Relaxed structures: P-3m1 Cs2PtC2(11-20) on C2/c Nb2O5(111)

2 cells of Cs2PtC2(11-20) on 2 of Nb2O5(111), with [1-100] along [11-2]; the film is strained by +3.5% and −4.2% in the plane and −0.6% along its normal. The learned potential PET-MAD placed the film on the substrate, for up to three pairs of terminations. DFT then relaxed up to 6 Å on each side of the interface, with the rest of the substrate held and the rest of the film rigid, and the same atoms of each slab alone.

The interface (32 C, 32 Cs, 48 Nb, 120 O and 16 Pt atoms), relaxed in r2SCAN+rVV10:
248
Lattice="6.4449 7.3682 0 -7.2215 7.3682 0 0 0 56" pbc="T T F"
O -0.254 6.371 7.307
O -0.642 13.739 7.307
O -4.141 7.025 7.449
O 2.692 7.025 7.449
O -0.319 2.395 7.751
O -0.707 9.763 7.751
O 1.671 4.183 7.881
O 1.283 11.551 7.881
O -2.173 4.442 8.058
Nb -0.199 4.576 8.117
O -2.562 11.81 8.058
Nb -0.587 11.944 8.117
Nb -0.107 0.646 8.297
Nb -0.495 8.014 8.297
O -3.817 9.458 8.741
O 3.016 9.458 8.741
Nb -3.655 3.858 9.043
Nb 3.178 3.858 9.043
Nb -3.928 7.473 9.087
Nb 2.905 7.473 9.087
O -1.962 7.525 9.253
O 4.871 7.525 9.253
O -5.909 8.05 9.487
O 0.925 8.05 9.487
O -0.064 5.028 9.808
O -0.452 12.396 9.808
O -4.298 5.734 9.992
O 2.535 5.734 9.992
O 1.753 3.264 10.645
O 1.365 10.632 10.645
O -2.513 3.903 10.78
O -2.902 11.271 10.78
O -3.868 8.369 11.271
O 2.965 8.369 11.271
O -0.534 1.596 11.509
O -0.923 8.964 11.509
Nb 1.397 1.613 11.561
Nb 1.265 5.206 11.558
Nb 1.008 8.981 11.561
Nb 0.877 12.574 11.558
O -5.986 6.925 11.868
O 0.848 6.925 11.868
O -2.027 6.37 12.079
O 4.807 6.37 12.079
O -0.214 4.363 12.449
Nb -2.358 8.11 12.443
Nb 4.476 8.11 12.443
O -0.602 11.731 12.449
Nb -2.115 4.37 12.478
Nb -2.503 11.738 12.478
O -4.14 5.004 12.813
O 2.693 5.004 12.813
O 1.722 2.103 13.241
O 1.333 9.471 13.241
O -2.545 2.685 13.368
O -2.933 10.053 13.368
O -3.718 7.577 13.988
O 3.116 7.577 13.988
O -0.762 0.791 14.116
O -1.151 8.159 14.116
O -2.122 5.258 14.543
O -2.511 12.626 14.543
Nb -4.126 5.877 14.843
O 0.795 5.88 14.834
Nb 2.707 5.877 14.843
O 0.407 13.248 14.834
Nb -4.29 9.507 14.9
Nb 2.543 9.507 14.9
O 2.591 3.87 15.268
O 2.203 11.239 15.268
O -0.286 3.267 15.394
O -0.674 10.635 15.394
Nb -0.402 1.26 15.819
Nb -0.626 4.998 15.762
O -5.712 8.625 15.828
Nb -0.791 8.629 15.819
O 1.122 8.625 15.828
Nb -1.015 12.366 15.762
O -2.794 9.248 16.119
O 4.039 9.248 16.119
O -3.766 6.347 16.546
O 3.067 6.347 16.546
O -1.199 6.928 16.674
O 5.634 6.928 16.674
O -1.984 4.453 17.294
O -2.372 11.821 17.294
O 0.583 5.034 17.422
O 0.195 12.402 17.422
O -0.388 2.133 17.849
O -0.776 9.501 17.849
Nb -2.392 2.752 18.149
O -4.693 10.124 18.14
Nb -2.78 10.12 18.149
O 2.141 10.124 18.14
Nb -2.556 6.382 18.206
Nb 4.277 6.382 18.206
O -2.896 8.114 18.574
O 3.937 8.114 18.574
O -5.774 7.51 18.699
O 1.06 7.51 18.699
Nb 1.108 1.873 19.067
O -3.978 5.501 19.133
Nb 0.943 5.504 19.124
O 2.856 5.501 19.133
Nb 0.719 9.242 19.067
Nb 0.555 12.872 19.124
O -1.06 6.123 19.424
O -1.449 13.491 19.424
O -2.032 3.222 19.852
O -2.42 10.59 19.852
O 0.535 3.803 19.979
O 0.147 11.171 19.979
O -0.25 1.328 20.599
O -0.638 8.696 20.599
O -4.904 9.278 20.727
O 1.929 9.278 20.727
O -5.876 6.376 21.154
O 0.958 6.376 21.154
Nb 5.774 7.009 21.426
Nb -0.827 3.297 21.481
O -2.89 7.031 21.518
Nb -0.889 6.973 21.493
O 3.897 6.965 21.514
Nb -1.191 10.616 21.528
O -1.506 12.342 21.842
O 2.713 4.386 21.936
O -1.179 4.994 21.949
O -3.999 4.416 21.993
Nb -4.353 6.154 22.327
O -2.174 2.307 22.403
Nb 2.383 9.721 22.402
Nb -4.689 9.777 22.428
Nb 2.587 6.05 22.632
O 0.624 2.948 22.705
O 0.319 10.384 22.708
O -2.684 10.029 22.847
O 6.146 7.423 23.173
O -0.643 7.57 23.193
O 1.969 8.032 23.262
O -4.939 8.082 23.309
O 0.813 13.021 23.913
O 1.025 5.596 23.988
O 3.701 5.792 24.144
O -3.085 6.172 24.085
O 2.481 10.568 24.3
O 2.488 3.262 24.386
Nb 0.596 11.232 24.73
Nb -6.438 7.483 24.832
Nb 0.584 7.547 24.839
O -1.261 11.572 24.786
Nb 0.571 3.9 24.917
O -1.328 3.997 24.883
Nb -2.919 10.702 24.922
O 0.48 1.861 25.212
O 0.309 9.326 25.19
Nb -2.916 7.051 25.616
O -2.701 9.053 25.724
O -0.894 6.988 25.819
Nb -2.974 3.864 25.869
O 5.683 6.904 25.882
O 2.206 7.194 25.855
O -4.844 7.305 25.993
Nb 3.853 6.336 26.225
O 1.442 11.649 26.288
O 3.819 4.429 26.392
O 0.905 4.24 26.598
O -2.793 5.607 26.842
O 3.833 9.98 26.999
Cs -0.323 1.727 28.407
Pt 3.609 6.73 28.642
Cs -0.354 5.964 28.683
Cs -3.778 9.821 28.653
Cs -5.003 5.768 28.75
C 2.143 8.022 28.862
C -2.195 12.739 28.927
C 1.199 8.853 28.988
Pt -0.157 10.256 29.12
C -1.418 11.756 29.074
Cs 2.888 9.794 31.544
C 1.131 2.183 31.57
Pt -0.228 3.577 31.616
C -1.601 4.957 31.65
C -2.52 5.824 31.65
Pt -3.866 7.236 31.645
C -5.201 8.651 31.583
Cs 2.816 5.058 31.673
Cs -0.761 8.554 31.81
Cs -0.645 13.31 31.812
Cs -0.385 1.363 34.461
Cs -3.996 5.048 34.461
Cs -0.257 5.873 34.463
C 4.313 5.946 34.465
Pt 2.903 7.302 34.462
C 1.498 8.658 34.465
Cs -3.868 9.558 34.463
C 0.703 9.63 34.465
Pt -0.707 10.986 34.462
C -2.112 12.342 34.465
C 1.091 2.262 37.266
Pt -0.319 3.618 37.263
C -1.724 4.974 37.266
Cs 2.837 5.048 37.262
C -2.52 5.946 37.266
Pt -3.93 7.302 37.263
C -5.335 8.658 37.266
Cs -0.774 8.732 37.262
Cs 2.965 9.558 37.265
Cs -0.646 13.242 37.265
Cs -0.385 1.363 40.064
Cs -3.996 5.048 40.064
Cs -0.257 5.873 40.066
C 4.313 5.946 40.067
Pt 2.903 7.302 40.064
C 1.498 8.658 40.067
Cs -3.868 9.558 40.066
C 0.703 9.63 40.067
Pt -0.707 10.986 40.064
C -2.112 12.342 40.067
C 1.091 2.262 42.869
Pt -0.319 3.618 42.865
C -1.724 4.974 42.868
Cs 2.837 5.048 42.865
C -2.52 5.946 42.869
Pt -3.93 7.302 42.865
C -5.335 8.658 42.868
Cs -0.774 8.732 42.865
Cs 2.965 9.558 42.867
Cs -0.646 13.242 42.867
Cs -0.437 1.314 45.523
Cs -4.048 4.998 45.523
Cs -0.224 5.94 45.523
Cs -3.834 9.624 45.523
C 4.279 5.874 45.933
C 1.58 8.682 45.933
C 0.668 9.558 45.933
C -2.031 12.366 45.933
Pt 2.923 7.275 45.966
Pt -0.688 10.959 45.966
C 1.052 2.184 48.149
Pt -0.295 3.595 48.128
C -1.637 5.005 48.148
C -2.559 5.868 48.149
Pt -3.906 7.279 48.128
C -5.248 8.689 48.148
Cs 2.996 4.464 48.659
Cs -0.615 8.148 48.659
Cs 2.836 10.121 48.661
Cs -0.775 13.805 48.661

The strained slab of P-3m1 Cs2PtC2(11-20) alone (32 C, 32 Cs and 16 Pt atoms), relaxed in r2SCAN+rVV10:
80
Lattice="6.4449 7.3682 0 -7.2215 7.3682 0 0 0 33.6" pbc="T T F"
Cs -0.345 0.874 6.905
Cs -3.956 4.558 6.905
Cs -0.206 6.173 6.91
Cs -3.817 9.857 6.91
C 4.291 5.791 7.222
C 1.609 8.62 7.222
C 0.68 9.475 7.221
C -2.001 12.303 7.221
Pt 2.95 7.205 7.252
Pt -0.661 10.89 7.252
C 1.09 2.12 9.62
Pt -0.268 3.513 9.602
C -1.625 4.909 9.619
C -2.52 5.804 9.62
Pt -3.879 7.197 9.602
C -5.235 8.593 9.62
Cs 2.839 4.96 9.899
Cs -0.772 8.644 9.899
Cs 3.043 9.469 9.898
Cs -0.568 13.153 9.898
Cs -0.354 1.279 12.601
Cs -3.965 4.963 12.601
Cs -0.226 5.789 12.604
C 4.344 5.861 12.605
Pt 2.934 7.218 12.602
C 1.529 8.574 12.605
Cs -3.837 9.473 12.604
C 0.734 9.546 12.605
Pt -0.676 10.902 12.602
C -2.081 12.258 12.605
C 1.122 2.177 15.406
Pt -0.288 3.533 15.403
C -1.693 4.89 15.406
Cs 2.868 4.963 15.403
C -2.489 5.861 15.406
Pt -3.899 7.218 15.403
C -5.304 8.574 15.406
Cs -0.743 8.647 15.403
Cs 2.996 9.473 15.405
Cs -0.615 13.157 15.405
Cs -0.354 1.279 18.204
Cs -3.965 4.963 18.204
Cs -0.226 5.789 18.206
C 4.344 5.861 18.208
Pt 2.934 7.218 18.204
C 1.529 8.574 18.208
Cs -3.837 9.473 18.206
C 0.734 9.546 18.208
Pt -0.676 10.902 18.204
C -2.081 12.258 18.208
C 1.122 2.177 21.009
Pt -0.288 3.533 21.006
C -1.693 4.89 21.009
Cs 2.868 4.963 21.005
C -2.489 5.861 21.009
Pt -3.899 7.218 21.006
C -5.304 8.574 21.009
Cs -0.743 8.647 21.005
Cs 2.996 9.473 21.007
Cs -0.615 13.157 21.007
Cs -0.406 1.23 23.663
Cs -4.017 4.914 23.663
Cs -0.193 5.856 23.664
Cs -3.804 9.54 23.664
C 4.31 5.789 24.074
Pt 2.954 7.19 24.106
C 1.611 8.598 24.073
C 0.699 9.473 24.074
Pt -0.657 10.875 24.106
C -2 12.282 24.073
C 1.083 2.1 26.289
Pt -0.264 3.51 26.269
C -1.606 4.921 26.288
C -2.528 5.784 26.289
Pt -3.875 7.195 26.269
C -5.217 8.605 26.288
Cs 3.027 4.379 26.799
Cs -0.584 8.063 26.799
Cs 2.867 10.037 26.801
Cs -0.744 13.721 26.801
